Relaxed point defects in W2N3 (Cm)

Each is one defect in a periodic cell, named by the atoms that it adds and removes. Nearby atoms may have rearranged, and its site needn't be the most stable one. Unless it was free, the lattice is the bulk crystal's, which may come from another functional.

One interstitial He atom (HeN36W24), relaxed in r2SCAN with the lattice free:
61
Lattice="7.4929 4.2986 0.0005 -7.4918 -12.8977 -0.0019 -6.6256 -0.0007 -10.1649" pbc="T T T"
W -4.13 -4.301 -10.162
W -1.63 0.004 -10.154
W 0.869 4.296 -10.158
W -11.582 -11.453 -10.03
W -9.092 -10.051 -10.029
W -9.09 -7.151 -10.037
W -6.591 -5.747 -10.035
W -6.59 -2.85 -10.038
W -4.092 -1.452 -10.039
N -10.798 -9.958 -8.81
N -8.205 -8.599 -8.799
N -5.799 -7.241 -8.811
N -8.297 -5.659 -8.812
N -5.708 -4.299 -8.803
N -3.302 -2.943 -8.815
N -5.798 -1.36 -8.815
N -3.211 -0.007 -8.799
N -0.801 1.359 -8.807
W -6.602 -8.596 -7.437
W -4.103 -4.3 -7.437
W -1.606 -0.002 -7.435
N -9.917 -11.471 -6.297
N -7.414 -10.027 -6.296
N -5 -8.601 -6.275
N -7.412 -7.168 -6.29
N -4.914 -5.732 -6.289
N -2.502 -4.299 -6.275
N -4.915 -2.87 -6.288
N -2.418 -1.433 -6.287
N 0.001 -0.007 -6.282
W -8.307 -8.597 -5.089
W -5.805 -4.303 -5.088
W -3.315 -0.005 -5.088
W -8.272 -11.451 -4.985
W -5.777 -10.049 -4.966
W -5.774 -7.152 -4.963
W -3.277 -5.752 -4.966
W -3.278 -2.852 -4.961
W -0.778 -1.45 -4.965
N -7.482 -9.943 -3.754
N -2.501 -7.25 -3.755
N -4.895 -8.604 -3.726
N -4.979 -5.661 -3.737
N -2.392 -4.302 -3.726
N 0.012 -2.939 -3.738
N -2.487 -1.358 -3.737
N 0.118 -0.013 -3.745
N 2.507 1.355 -3.736
W -3.304 -8.612 -2.355
He -0.79 -7.176 -2.387
W -0.794 -4.276 -2.355
W 1.726 -0.011 -2.353
N -6.567 -11.476 -1.182
N -4.104 -10.033 -1.197
N -1.708 -8.621 -1.167
N -4.1 -7.175 -1.203
N -1.611 -5.699 -1.182
N 0.807 -4.299 -1.188
N -1.605 -2.863 -1.197
N 0.898 -1.428 -1.202
N 3.314 -0.001 -1.184
